Relaxed structures from a DFT study of the I2 stacking fault on (0001) in a random wurtzite Al0.917B0.083N alloy

They can include metastable forms and reference structures, such as a clean host or a free molecule. Learned potentials proposed many of the starting structures, and made any amorphous part.

The alloy (Al66B6N72), relaxed in r2SCAN:
144
Lattice="9.1895 -5.3056 0 0 10.6112 0 1.5316 -0.8843 14.8129" pbc="T T T"
Al 4.651 6.159 0.225
Al 7.58 6.163 0.204
Al 3.106 -1.756 0.291
Al 6.095 -1.762 0.261
Al 9.181 -1.764 0.272
Al 1.513 0.866 0.282
Al 4.604 0.884 0.31
Al 7.643 0.93 0.288
Al 3.115 3.52 0.278
B 6.11 3.522 0.299
Al 9.142 3.505 0.295
Al 1.558 6.192 0.27
N 6.094 3.508 1.942
N 7.607 -4.392 2.091
N 9.159 -1.758 2.149
N 1.575 6.22 2.15
N 4.624 6.204 2.106
N 3.253 -1.666 2.202
N 5.985 -1.653 2.203
N 4.588 0.686 2.205
N 1.514 0.863 2.157
N 7.668 0.897 2.155
N 3.045 3.511 2.166
N 9.216 3.51 2.175
Al 7.628 4.408 2.649
Al 6.106 -3.473 2.739
Al 9.165 -3.545 2.718
B 4.611 -0.871 2.746
Al 3.066 1.713 2.747
Al 6.098 1.743 2.684
Al 4.592 4.422 2.683
Al 3.123 7.12 2.735
Al 1.585 -0.906 2.756
Al 7.649 -0.847 2.788
Al 9.207 1.73 2.789
Al 1.504 4.443 2.771
N 4.636 -0.867 4.422
N 9.187 -3.555 4.606
N 6.168 -3.49 4.611
N 3.038 1.78 4.63
N 6.107 1.802 4.576
N 4.545 4.449 4.596
N 7.639 4.39 4.554
N 3.086 7.086 4.617
N 7.851 -0.768 4.72
N 9.194 1.57 4.701
N 1.368 4.526 4.692
N 1.527 9.654 4.653
Al 4.618 -2.618 5.181
Al 7.711 -2.603 5.243
Al 3.081 -0.023 5.184
Al 6.17 0.025 5.171
B 9.243 0.031 5.24
Al 7.661 2.617 5.211
Al 1.493 2.686 5.227
Al 4.579 2.677 5.221
Al 6.115 5.321 5.18
Al 9.175 5.277 5.204
Al 2.991 5.344 5.263
Al 1.523 7.858 5.274
N 9.353 0.088 6.999
N 6.091 5.324 7.046
N 4.614 -2.643 7.085
N 7.685 -2.644 7.123
N 3.067 -0.039 7.09
N 6.14 0.014 7.064
N 1.531 2.643 7.106
N 4.58 2.698 7.117
N 7.635 2.677 7.098
N 9.175 5.27 7.097
N 2.914 5.416 7.186
N 1.533 7.756 7.178
Al 7.725 0.893 7.639
Al 6.144 -1.753 7.705
Al 9.222 -1.711 7.68
Al 1.517 0.863 7.702
Al 4.598 0.9 7.699
Al 9.201 3.486 7.712
Al 3.022 3.579 7.718
Al 6.118 3.6 7.736
B 1.542 6.189 7.669
Al 4.592 6.198 7.734
Al 7.62 6.168 7.712
Al 3.058 8.781 7.706
N 1.54 6.166 9.354
N 7.66 0.914 9.523
N 6.142 -1.761 9.584
N 9.156 -1.791 9.57
N 1.476 0.859 9.592
N 4.604 0.924 9.584
N 3.053 3.528 9.581
N 9.193 3.545 9.577
N 4.783 6.098 9.647
N 7.48 6.081 9.603
N 3.089 8.81 9.577
N 6.134 3.759 9.651
Al 9.193 0.005 10.117
Al 7.643 2.696 10.146
Al 3.101 5.31 10.107
Al 1.525 7.928 10.113
Al 7.625 -2.735 10.181
Al 3.055 -0.005 10.165
Al 6.145 0.015 10.163
Al 1.517 2.646 10.166
Al 4.621 2.723 10.185
B 6.189 5.332 10.195
Al 9.092 5.296 10.213
Al 4.638 7.924 10.173
N 6.295 5.39 11.927
N 4.591 -2.647 12.033
N 3.031 0.003 12.044
N 6.151 -0.019 12.043
N 9.175 -0.019 12.018
N 7.656 2.635 11.996
N 1.534 2.654 12.042
N 3.079 5.326 11.995
N 1.491 7.966 12.019
N 7.663 -2.863 12.076
N 4.632 2.683 12.063
N 9.006 5.382 12.118
B 7.653 -4.416 12.599
Al 6.15 -1.817 12.611
Al 9.163 -1.815 12.624
Al 1.469 0.887 12.63
Al 4.6 0.881 12.634
Al 3.072 3.549 12.62
Al 6.2 3.577 12.617
Al 1.531 6.183 12.621
Al 4.669 6.187 12.568
Al 3.049 8.828 12.627
Al 7.657 0.913 12.664
Al 9.117 3.536 12.661
N 7.632 6.203 14.269
N 6.137 -1.74 14.462
N 9.165 -1.743 14.503
N 1.499 0.86 14.501
N 4.592 0.864 14.516
N 6.3 3.441 14.541
N 3.093 3.529 14.5
N 1.54 6.172 14.489
N 4.636 6.172 14.468
N 3.038 8.811 14.515
N 7.643 1.067 14.579
N 9.015 3.42 14.571

The alloy (Al66B6N72), relaxed in r2SCAN:
144
Lattice="9.1895 -5.3056 0 0 10.6112 0 -1.5316 -0.8843 14.9004" pbc="T T T"
Al 6.095 -1.786 0.111
Al 3.083 -1.764 0.174
Al 1.504 0.879 0.231
Al 4.604 0.905 0.178
Al 7.647 0.936 0.216
Al -0.022 3.542 0.229
Al 3.115 3.518 0.228
B 6.117 3.511 0.242
Al 9.139 3.518 0.241
Al 4.646 6.147 0.178
Al 1.554 6.194 0.226
Al 7.574 6.154 0.18
N 6.104 3.472 1.92
N 7.589 -4.399 2.078
N 5.916 -1.67 2.059
N 3.27 -1.646 2.108
N 4.584 0.646 2.089
N 1.5 0.89 2.108
N 7.676 0.898 2.089
N 3.051 3.493 2.111
N -0.076 3.558 2.124
N 1.576 6.229 2.115
N 4.607 6.18 2.061
N 0.042 8.854 2.121
B 4.598 -0.884 2.272
Al 6.104 1.696 2.645
Al 4.604 4.392 2.641
Al 6.068 -3.497 2.709
Al 1.594 -0.862 2.721
Al 7.557 -0.849 2.689
Al 3.057 1.705 2.71
Al -0.046 1.77 2.706
Al 1.505 4.428 2.718
Al 7.627 4.392 2.656
Al 0.019 7.081 2.731
Al 3.132 7.122 2.703
N 4.603 4.377 4.544
N 6.121 -3.538 4.582
N 1.596 -0.878 4.609
N 7.442 -0.77 4.61
N 6.104 1.548 4.58
N -0.044 1.779 4.602
N 3.047 1.767 4.59
N 7.627 4.336 4.584
N 1.451 4.445 4.619
N 0.011 7.076 4.617
N 3.118 7.125 4.587
N 4.826 -0.748 4.779
B 6.081 -0.016 4.823
Al 4.661 -2.567 5.236
Al 7.604 -2.609 5.223
Al -0.005 -0.029 5.205
Al 3.167 0.013 5.233
Al 4.596 2.597 5.209
Al 1.509 2.659 5.225
Al 3.055 5.314 5.174
Al 6.116 5.286 5.199
Al 1.559 7.958 5.236
Al 7.625 2.532 5.262
Al -0.113 5.344 5.288
N 3.041 5.319 7.045
N 7.659 -2.65 7.1
N 4.635 -2.634 7.134
N -0.004 -0.034 7.105
N 3.113 0.016 7.128
N 1.523 2.686 7.124
N 4.591 2.669 7.095
N 6.12 5.281 7.093
N 1.56 7.948 7.131
N 7.658 2.467 7.178
N -0.141 5.402 7.21
N 6.353 0.122 7.428
Al 7.644 -4.429 7.716
Al 3.095 -1.756 7.74
Al 6.172 -1.693 7.742
Al 1.547 0.891 7.719
Al 4.699 0.899 7.721
Al 6.151 3.492 7.723
Al -0.035 3.578 7.737
Al 3.068 3.59 7.738
Al 4.566 6.178 7.717
Al -0.009 8.778 7.722
B 7.64 0.859 7.794
Al 1.531 6.176 7.757
N 7.747 0.907 9.471
N 7.606 -4.442 9.61
N 3.086 -1.761 9.625
N 6.098 -1.825 9.64
N 1.538 0.93 9.61
N 4.575 0.947 9.605
N -0.005 3.531 9.608
N 6.138 3.552 9.597
N 4.422 6.079 9.617
N 0.036 8.828 9.599
N 3.076 3.765 9.663
N 1.74 6.09 9.677
Al 6.152 0.017 10.074
Al 4.567 -2.743 10.217
Al 7.654 -2.664 10.207
Al -0.007 0.005 10.184
Al 3.08 0.024 10.193
Al 7.668 2.649 10.164
Al 1.564 2.728 10.206
Al 4.584 2.716 10.185
Al 0.063 5.309 10.163
B 3.127 5.332 10.19
Al 6.034 5.301 10.23
Al 1.575 7.923 10.19
N 6.123 -0.013 12.026
N 4.598 2.654 12.036
N 3.243 5.391 11.969
N 4.597 -2.868 12.118
N 7.673 -2.653 12.086
N -0.037 0.012 12.071
N 3.082 -0.013 12.079
N 1.575 2.692 12.094
N 7.616 2.679 12.068
N 0.031 5.319 12.051
N 5.945 5.386 12.143
N 1.519 7.961 12.06
Al 3.081 -1.814 12.61
Al 6.109 -1.802 12.624
Al 7.661 0.882 12.64
Al 1.615 6.183 12.596
B 4.587 6.179 12.618
Al 7.59 -4.416 12.668
Al 1.53 0.89 12.65
Al 4.609 0.918 12.658
Al 0.015 3.548 12.667
Al 6.055 3.548 12.701
Al 3.141 3.581 12.654
Al -0.017 8.841 12.65
N 4.567 6.179 14.303
N 7.61 -4.445 14.548
N 3.062 -1.74 14.465
N 6.101 -1.739 14.521
N 1.516 0.87 14.535
N 7.671 0.877 14.523
N 1.572 6.165 14.503
N -0.031 8.825 14.543
N 4.587 1.072 14.592
N 3.238 3.432 14.588
N 5.944 3.421 14.618
N 0.024 3.527 14.556

The alloy (Al66B6N72), relaxed in r2SCAN:
144
Lattice="9.1895 -5.3056 0 0 10.6112 0 0 1.7685 14.8128" pbc="T T T"
Al 6.082 -1.772 0.246
Al 4.64 6.16 0.227
Al 7.577 6.153 0.224
Al 9.179 -1.773 0.273
Al 3.104 -1.749 0.288
Al 1.518 0.877 0.279
Al 4.621 0.894 0.323
Al 7.643 0.933 0.288
Al 3.125 3.519 0.262
B 6.124 3.521 0.296
Al 9.14 3.521 0.283
Al 1.545 6.199 0.281
N 6.114 3.503 1.948
N 9.155 -1.778 2.15
N 3.07 3.507 2.137
N 4.592 6.201 2.107
N 7.603 6.193 2.128
N 5.955 -1.685 2.171
N 4.631 0.703 2.232
N 1.53 0.891 2.154
N 7.675 0.888 2.153
N 1.536 6.229 2.171
N 0.033 8.856 2.152
N 3.247 8.957 2.198
Al 9.167 -3.56 2.741
B 4.612 -0.871 2.744
Al 7.6 -0.885 2.723
Al 3.094 1.724 2.746
Al 6.154 1.765 2.741
Al 1.526 4.419 2.73
Al 4.608 4.416 2.667
Al 7.634 4.379 2.702
Al 3.089 7.13 2.74
Al 6.083 7.113 2.739
Al 1.591 9.738 2.743
Al 9.171 1.797 2.788
N 4.631 -0.856 4.406
N 9.174 -3.607 4.648
N 7.658 -0.902 4.606
N 3.109 1.78 4.629
N 7.646 4.221 4.647
N 1.508 4.431 4.622
N 4.598 4.432 4.571
N 3.005 7.103 4.632
N 6.124 7.051 4.609
N 1.549 9.728 4.622
N 6.322 1.893 4.684
N 9.025 1.873 4.699
Al 7.652 -2.67 5.23
Al 3.104 -0.01 5.179
Al 6.157 0.041 5.173
Al 9.151 0.031 5.228
Al 1.532 2.634 5.228
Al 4.663 2.679 5.222
B 7.706 2.682 5.208
Al 3.058 5.319 5.215
Al 6.137 5.266 5.215
Al 4.583 7.99 5.154
Al 9.169 5.2 5.252
Al 1.454 7.993 5.283
N 7.818 2.746 6.993
N 4.561 7.991 7.028
N 7.649 -2.681 7.115
N 3.095 -0.017 7.084
N 6.136 0.005 7.071
N 9.187 -0.012 7.106
N 1.526 2.618 7.123
N 4.629 2.672 7.102
N 3.054 5.345 7.115
N 6.111 5.33 7.101
N 1.38 8.063 7.196
N 0 10.405 7.164
Al 6.088 -1.783 7.703
Al 9.173 -1.784 7.724
Al 1.532 0.812 7.698
Al 4.613 0.894 7.702
Al 7.678 0.94 7.657
Al 3.072 3.552 7.711
Al 6.205 3.552 7.656
Al 7.676 6.142 7.713
Al 1.49 6.225 7.719
Al 4.591 6.259 7.724
B 0.008 8.838 7.666
Al 3.06 8.839 7.741
N 0.006 8.82 9.354
N 6.134 3.572 9.534
N 5.946 -1.872 9.597
N 9.131 -1.79 9.607
N 1.56 0.848 9.572
N 4.611 0.888 9.582
N 7.617 0.859 9.555
N 3.073 3.579 9.593
N 1.52 6.179 9.583
N 7.664 6.201 9.577
N 4.603 6.416 9.643
N 3.251 8.746 9.651
Al 7.663 2.655 10.116
Al 9.184 5.276 10.113
Al 6.112 5.354 10.145
Al 1.566 7.961 10.107
Al 7.556 -2.66 10.211
Al 6.092 -0.081 10.186
Al 3.108 -0.037 10.173
Al 9.17 -0.003 10.169
Al 1.524 2.647 10.164
Al 4.617 2.668 10.159
Al 3.09 5.379 10.188
B 4.654 7.987 10.191
N 4.763 8.045 11.928
N 3.06 0.007 12.033
N 4.622 2.634 12.038
N 7.645 2.631 12.018
N 1.499 2.658 12.044
N 0 5.309 12.046
N 6.124 5.291 11.993
N 9.149 5.316 12.019
N 1.546 7.979 11.996
N 7.47 -2.575 12.115
N 6.13 -0.209 12.081
N 3.101 5.339 12.068
B 6.121 -1.768 12.599
Al 9.123 -1.767 12.63
Al 4.616 0.842 12.611
Al 7.631 0.838 12.63
Al 1.518 0.874 12.625
Al 3.072 3.533 12.631
Al 9.188 3.532 12.621
Al 1.539 6.205 12.625
Al 4.672 6.233 12.618
Al 3.135 8.841 12.57
Al 6.126 3.568 12.659
Al 7.584 6.192 12.658
N 6.098 -1.763 14.274
N 9.149 -1.799 14.503
N 1.509 0.862 14.511
N 4.602 0.924 14.461
N 7.63 0.908 14.511
N 3.07 3.515 14.512
N 4.775 6.097 14.54
N 1.559 6.185 14.508
N 0.005 8.834 14.488
N 3.095 8.828 14.472
N 6.118 3.725 14.572
N 7.481 6.076 14.564

The alloy (Al66B6N72), relaxed in r2SCAN:
144
Lattice="9.1895 -5.3056 0 0 10.6112 0 -1.5316 0.8843 14.8125" pbc="T T T"
Al 4.649 6.154 0.235
Al 7.577 6.167 0.214
Al 3.099 -1.752 0.299
Al 6.089 -1.765 0.265
Al 1.511 0.876 0.286
Al 4.614 0.891 0.326
Al 7.642 0.932 0.264
Al 3.128 3.519 0.273
B 6.123 3.514 0.299
Al 9.139 3.512 0.292
Al -0.021 3.55 0.29
Al 1.549 6.198 0.282
N 6.121 3.49 1.953
N 7.601 -4.38 2.104
N 7.671 0.896 2.11
N 4.613 6.187 2.121
N 3.232 -1.663 2.213
N 5.962 -1.661 2.205
N 4.607 0.695 2.234
N 1.508 0.887 2.163
N 3.078 3.504 2.151
N -0.055 3.574 2.174
N 1.548 6.226 2.167
N 0.021 8.834 2.165
Al 3.075 1.715 2.749
Al 6.151 1.725 2.723
Al -0.034 1.787 2.728
Al 1.539 4.423 2.737
Al 4.632 4.395 2.69
Al 7.633 4.422 2.669
Al 3.108 7.111 2.735
Al 6.086 -3.476 2.75
Al 1.562 -0.881 2.757
B 4.592 -0.881 2.765
Al 7.593 -0.811 2.79
Al -0.028 7.06 2.78
N 4.583 -0.888 4.406
N 6.131 -3.491 4.614
N 6.311 1.685 4.64
N -0.021 1.816 4.606
N 3.083 1.755 4.618
N 1.547 4.416 4.613
N 4.667 4.367 4.598
N 7.654 4.43 4.564
N 3.051 7.053 4.608
N 1.482 9.694 4.64
N 7.643 -0.644 4.712
N -0.172 6.975 4.68
Al 4.652 0.861 5.13
Al 7.654 -4.412 5.189
Al 3.066 -1.768 5.151
Al 6.115 -1.695 5.175
Al 1.513 0.888 5.203
B 7.658 0.95 5.225
Al 3.088 3.534 5.207
Al 6.212 3.472 5.236
Al -0.028 3.606 5.21
Al 1.49 6.181 5.208
Al 4.612 6.169 5.192
Al -0.069 8.783 5.241
N 4.598 0.881 7.026
N 7.653 1.07 6.968
N 7.666 -4.425 7.074
N 6.092 -1.745 7.077
N 1.509 0.879 7.091
N 6.321 3.434 7.14
N -0.027 3.569 7.094
N 3.098 3.558 7.11
N 1.537 6.19 7.085
N 4.628 6.152 7.075
N 3.045 8.845 7.05
N -0.146 8.73 7.164
Al 6.152 0.056 7.639
B 7.675 2.643 7.629
Al -0.044 5.372 7.646
Al 7.63 -2.652 7.689
Al 3.07 0.006 7.67
Al 4.657 2.643 7.671
Al 1.525 2.675 7.695
Al 3.071 5.347 7.732
Al 6.172 5.26 7.691
Al 1.531 7.935 7.725
Al 4.561 7.932 7.692
Al -0.023 10.565 7.694
N 7.692 2.616 9.347
N 6.102 -0.03 9.544
N 4.596 2.682 9.547
N -0.015 5.305 9.539
N 7.598 -2.678 9.588
N 3.085 0.003 9.565
N 1.536 2.694 9.588
N 6.135 5.305 9.568
N 4.424 7.849 9.594
N 1.725 7.865 9.648
N 0.028 10.58 9.575
N 3.072 5.52 9.654
Al 6.142 1.766 10.114
Al 7.659 4.382 10.12
Al 0.048 7.072 10.12
Al 4.566 -0.968 10.182
Al 7.649 -0.89 10.164
Al -0.013 1.765 10.176
Al 3.077 1.779 10.171
Al 1.548 4.496 10.187
Al 4.583 4.466 10.161
B 3.126 7.1 10.177
Al 6.03 7.06 10.218
Al 1.58 9.692 10.177
N 3.237 7.162 11.937
N 1.53 -0.878 12.039
N 7.664 -0.88 12.041
N 3.085 1.746 12.048
N 6.116 1.746 12.017
N 4.596 4.406 12.004
N 7.619 4.429 12.022
N 0.023 7.089 12.005
N 4.598 -1.093 12.077
N -0.036 1.774 12.053
N 1.566 4.454 12.069
N 5.944 7.151 12.123
Al 7.594 -2.645 12.637
Al 3.086 -0.048 12.622
Al 6.101 -0.05 12.622
Al 1.537 2.649 12.638
Al 7.661 2.645 12.619
Al 0.008 5.317 12.636
Al 3.14 5.349 12.62
Al 1.611 7.956 12.577
B 4.585 7.96 12.6
Al -0.014 10.599 12.631
Al 4.594 2.681 12.658
Al 6.056 5.306 12.667
N 4.564 7.971 14.278
N 7.621 -2.668 14.511
N 3.07 0.033 14.475
N 6.096 0.023 14.499
N 1.533 2.63 14.521
N 7.668 2.642 14.482
N 3.244 5.209 14.545
N 0.028 5.298 14.519
N 1.57 7.941 14.482
N -0.027 10.587 14.519
N 4.581 2.839 14.569
N 5.952 5.193 14.574

The alloy (Al66B6N72), relaxed in r2SCAN:
144
Lattice="9.1895 -5.3056 0 0 10.6112 0 0 -1.7685 14.8134" pbc="T T T"
Al 4.645 6.156 0.234
Al 7.579 6.167 0.218
Al 3.102 -1.754 0.299
Al 6.089 -1.766 0.261
Al 9.173 -1.76 0.281
Al 1.511 0.881 0.287
Al 4.618 0.892 0.329
Al 7.642 0.935 0.264
Al 3.127 3.516 0.269
B 6.123 3.51 0.302
Al 9.14 3.512 0.297
Al 1.55 6.198 0.276
N 6.121 3.483 1.961
N 7.603 -4.379 2.109
N 7.675 0.894 2.108
N 3.075 3.497 2.145
N 4.604 6.19 2.119
N 3.237 -1.669 2.213
N 5.964 -1.668 2.202
N 9.142 -1.739 2.162
N 4.615 0.691 2.237
N 1.507 0.896 2.165
N 1.55 6.22 2.159
N 0.024 8.831 2.173
Al 6.081 -3.483 2.748
Al 9.155 -3.514 2.746
Al 1.574 -0.875 2.742
Al 3.082 1.71 2.75
Al 6.16 1.713 2.747
Al 1.539 4.42 2.734
Al 4.624 4.396 2.675
Al 7.632 4.423 2.667
Al 3.095 7.106 2.748
B 4.596 -0.881 2.765
Al 7.603 -0.823 2.763
Al 9.17 1.745 2.78
N 4.59 -0.887 4.409
N 6.114 -3.503 4.612
N 9.158 -3.475 4.642
N 1.506 -0.894 4.61
N 3.095 1.746 4.619
N 1.547 4.409 4.608
N 4.645 4.378 4.57
N 7.648 4.433 4.562
N 3.014 7.048 4.633
N 7.661 -0.672 4.666
N 6.332 1.664 4.679
N 9.032 1.657 4.682
Al 6.126 -1.703 5.148
Al 7.635 -4.412 5.21
Al 3.069 -1.762 5.152
Al 9.166 -1.671 5.241
Al 1.517 0.896 5.205
Al 4.663 0.86 5.158
B 7.727 0.855 5.227
Al 3.086 3.523 5.191
Al 6.178 3.483 5.205
Al 9.153 3.503 5.183
Al 4.585 6.169 5.192
Al 1.462 6.148 5.257
N 6.112 -1.753 7.036
N 7.832 0.796 6.963
N 7.629 -4.407 7.11
N 3.059 -1.769 7.055
N 1.503 0.916 7.094
N 4.628 0.893 7.07
N 3.07 3.529 7.08
N 6.158 3.507 7.078
N 4.558 6.176 7.077
N 0.011 8.844 7.066
N 9.18 -1.569 7.151
N 1.39 6.072 7.175
Al 6.205 0.018 7.622
Al 7.706 2.59 7.642
B 0.017 5.299 7.637
Al 9.167 -5.311 7.702
Al 4.597 -2.65 7.672
Al 7.65 -2.603 7.689
Al 3.065 0.021 7.678
Al 1.505 2.705 7.691
Al 4.607 2.682 7.718
Al 3.054 5.269 7.741
Al 6.085 5.273 7.709
Al 1.517 7.92 7.679
N 0.012 5.309 9.351
N 6.136 0.045 9.514
N 7.666 2.654 9.535
N 9.134 -5.328 9.598
N 7.616 -2.681 9.579
N 4.614 -2.648 9.565
N 3.074 0.048 9.576
N 1.519 2.654 9.57
N 4.603 2.865 9.647
N 5.949 5.196 9.606
N 1.566 7.941 9.562
N 3.246 5.211 9.659
Al 7.666 -0.871 10.115
Al 6.119 1.82 10.149
Al 1.563 4.432 10.125
Al 0 7.06 10.117
Al 6.086 -3.624 10.198
Al 9.175 -3.542 10.177
Al 1.528 -0.881 10.174
Al 4.618 -0.865 10.154
Al 3.087 1.844 10.195
B 4.654 4.445 10.183
Al 7.561 4.403 10.21
Al 3.108 7.044 10.177
N 4.765 4.506 11.938
N 4.622 -0.903 12.036
N 7.646 -0.901 12.017
N 0.004 1.773 12.049
N 6.131 1.757 11.997
N 9.15 1.788 12.021
N 1.547 4.442 12.007
N 3.059 7.084 12.039
N 6.125 -3.748 12.088
N 1.502 -0.876 12.052
N 3.101 1.801 12.074
N 7.474 4.496 12.119
Al 9.125 -5.3 12.634
Al 4.615 -2.695 12.621
Al 7.63 -2.699 12.623
Al 3.074 -0.004 12.638
Al 1.54 2.667 12.633
Al 4.674 2.696 12.622
Al -0.001 5.307 12.619
Al 3.139 5.305 12.573
B 6.115 5.306 12.603
Al 1.519 7.951 12.636
Al 6.125 0.033 12.657
Al 7.587 2.657 12.671
N 6.097 5.315 14.279
N 9.152 -5.324 14.506
N 4.601 -2.617 14.474
N 7.627 -2.628 14.501
N 3.068 -0.026 14.52
N 1.562 2.645 14.514
N 4.777 2.556 14.548
N 0.01 5.298 14.482
N 3.101 5.29 14.477
N 1.506 7.936 14.526
N 6.113 0.188 14.568
N 7.484 2.54 14.579

The alloy (Al66B6N72), relaxed in r2SCAN:
144
Lattice="9.1895 -5.3056 0 0 10.6112 0 1.5316 0.8843 14.8135" pbc="T T T"
Al 4.648 6.156 0.231
Al 7.578 6.164 0.217
Al 3.103 -1.753 0.295
Al 6.087 -1.767 0.264
Al 9.173 -1.756 0.287
Al 1.513 0.877 0.283
Al 4.615 0.89 0.329
Al 7.642 0.934 0.264
Al 3.125 3.52 0.273
B 6.124 3.514 0.301
Al 9.142 3.513 0.294
Al 1.551 6.199 0.279
N 6.122 3.489 1.96
N 7.67 0.896 2.109
N 4.61 6.19 2.114
N 7.606 6.223 2.109
N 5.959 -1.67 2.205
N 9.142 -1.734 2.171
N 4.607 0.689 2.237
N 1.512 0.889 2.158
N 3.069 3.508 2.151
N 9.219 3.528 2.168
N 1.551 6.229 2.163
N 3.239 8.945 2.204
Al 9.161 -3.52 2.728
Al 3.078 1.718 2.743
Al 6.149 1.72 2.732
Al 4.625 4.4 2.677
Al 7.642 4.414 2.681
Al 3.107 7.113 2.739
Al 6.087 7.125 2.748
Al 1.58 9.732 2.748
B 4.581 -0.891 2.765
Al 7.594 -0.82 2.768
Al 9.164 1.751 2.781
Al 1.534 4.436 2.751
N 4.569 -0.9 4.426
N 9.175 -3.492 4.608
N 6.3 1.682 4.649
N 3.089 1.765 4.609
N 1.533 4.448 4.641
N 4.646 4.384 4.574
N 7.676 4.41 4.589
N 3.047 7.055 4.612
N 6.137 7.101 4.611
N 1.52 9.707 4.62
N 7.64 -0.67 4.67
N 9.016 1.666 4.677
Al 4.644 0.856 5.135
Al 6.113 -1.71 5.152
Al 9.153 -1.701 5.213
Al 1.529 0.894 5.195
B 7.656 0.891 5.211
Al 3.075 3.541 5.194
Al 6.177 3.494 5.217
Al 9.194 3.48 5.229
Al 1.483 6.224 5.247
Al 4.606 6.173 5.195
Al 7.663 6.186 5.194
Al 3.054 8.821 5.208
N 7.652 0.895 6.874
N 6.076 -1.769 7.044
N 4.578 0.859 7.04
N 9.157 -1.744 7.108
N 1.539 0.89 7.078
N 9.377 3.437 7.145
N 6.159 3.549 7.109
N 3.042 3.566 7.088
N 4.599 6.173 7.08
N 7.686 6.155 7.078
N 1.523 6.388 7.158
N 2.936 8.733 7.157
Al 6.142 0.011 7.62
Al 7.72 2.633 7.641
Al 7.608 -2.677 7.691
Al 3.045 -0.045 7.68
Al 9.17 0.06 7.655
Al 1.505 2.657 7.699
Al 4.59 2.655 7.68
Al 6.136 5.337 7.732
Al 9.235 5.263 7.692
Al 3.037 5.354 7.695
Al 4.586 7.923 7.727
B 1.547 7.951 7.687
N 1.571 7.952 9.376
N 6.154 0.008 9.527
N 7.661 2.673 9.525
N 7.478 -2.761 9.594
N 3.095 -0.019 9.564
N 9.14 -0.02 9.555
N 1.47 2.635 9.596
N 4.599 2.689 9.576
N 3.054 5.301 9.573
N 9.197 5.312 9.569
N 4.786 7.861 9.65
N 6.136 5.514 9.653
Al 9.206 1.778 10.119
Al 3.111 7.078 10.133
Al 1.538 9.709 10.13
Al 9.087 -3.546 10.217
Al 7.618 -0.968 10.183
Al 4.647 -0.914 10.158
Al 3.051 1.771 10.175
Al 6.142 1.776 10.158
Al 1.511 4.422 10.169
Al 4.618 4.488 10.195
Al 7.649 4.461 10.153
B 6.186 7.098 10.178
N 6.3 7.159 11.937
N 4.596 -0.874 12.025
N 6.151 1.744 12.037
N 9.18 1.75 12.02
N 1.533 4.429 12.044
N 7.661 4.404 11.999
N 3.086 7.093 12.012
N 1.496 9.743 12.028
N 9.005 -3.458 12.122
N 7.658 -1.093 12.077
N 3.03 1.778 12.053
N 4.633 4.451 12.074
B 7.648 -2.652 12.601
Al 3.055 -0.008 12.631
Al 6.149 -0.046 12.62
Al 9.16 -0.047 12.625
Al 4.604 2.647 12.64
Al 1.466 2.662 12.636
Al 3.072 5.318 12.634
Al 6.206 5.347 12.621
Al 1.535 7.956 12.622
Al 4.676 7.959 12.573
Al 7.656 2.681 12.659
Al 9.119 5.308 12.667
N 7.629 -2.641 14.278
N 10.684 -2.669 14.511
N 6.134 0.035 14.471
N 9.158 0.023 14.503
N 4.6 2.63 14.522
N 6.308 5.209 14.547
N 3.092 5.299 14.515
N 1.542 7.949 14.484
N 4.634 7.944 14.476
N 3.04 10.588 14.519
N 7.643 2.839 14.57
N 9.015 5.192 14.575
